Relaxed structures from a DFT study of the aqueous oxidation of the Ge-Ge bond of GeH2(GeH3)-GeH3 (a cluster model of germanium) by ClO⁻; 3 further explicit waters, one-step oxidation

They can include metastable forms and fragments. Learned potentials proposed many of the starting structures.

The reactants' complex (1 Cl, 3 Ge, 14 H and 4 O atoms, charge -1, singlet), relaxed in B3LYP-D4 in a continuum of water:
22
pbc="F F F"
Ge -1.831 -1.998 -0.325
Ge -1.71 -0.547 1.627
Ge -0.949 1.721 1.166
O 1.619 -0.241 -1.068
Cl 2.42 -1.318 -2.115
O -0.342 0.88 -2.483
O 2.158 -1.083 1.404
O 3.037 2.013 -0.901
H -2.712 -3.23 -0.021
H -2.465 -1.251 -1.519
H -0.437 -2.496 -0.75
H -3.115 -0.466 2.27
H -0.779 -1.195 2.68
H 0.511 1.755 0.682
H -1.84 2.38 0.095
H -1.046 2.572 2.453
H 0.368 0.431 -1.941
H -1.143 0.362 -2.317
H 1.915 -0.778 0.483
H 1.311 -1.23 1.85
H 2.517 1.161 -0.972
H 2.513 2.558 -0.297

The products' complex (1 Cl, 3 Ge, 14 H and 4 O atoms, charge -1, singlet), relaxed in B3LYP-D4 in a continuum of water:
22
pbc="F F F"
Ge -1.667 2.22 0.383
Ge -1.722 -0.213 0.464
Ge 0.468 -1.235 2.619
O -0.037 -0.777 0.927
Cl 2.633 -0.39 -2.842
O -0.329 0.63 -3.235
O 1.86 1.015 -0.084
O 1.045 -2.466 -0.999
H -0.879 2.747 1.597
H -3.101 2.782 0.429
H -0.983 2.71 -0.908
H -1.993 -0.902 -0.885
H -2.665 -0.767 1.555
H 0.212 -0.018 3.524
H -0.383 -2.445 3.039
H 1.958 -1.572 2.488
H -0.541 1.096 -2.411
H 0.599 0.322 -3.109
H 1.189 0.391 0.273
H 2.136 0.609 -0.934
H 0.655 -1.88 -0.311
H 1.547 -1.856 -1.58

A reactant or product on its own (1 Cl, 6 H and 4 O atoms, charge -1, singlet), relaxed in B3LYP-D4 in a continuum of water:
11
pbc="F F F"
O 1.814 -0.256 1.419
O -2.38 -0.602 0.959
O 0.398 -0.056 -2.609
O -0.227 0.542 -0.098
Cl -0.341 2.231 0.074
H 1.047 0.034 0.845
H 1.884 -1.21 1.268
H -2.169 -0.736 1.894
H -1.568 -0.155 0.577
H 0.178 0.189 -1.663
H 1.362 0.019 -2.664

A reactant or product on its own (1 Cl, 1 H and 1 O atoms, singlet), relaxed in B3LYP-D4 in a continuum of water:
3
pbc="F F F"
O -0.434 0.363 -0.135
Cl 1.251 0.147 0.057
H -0.817 -0.51 0.078
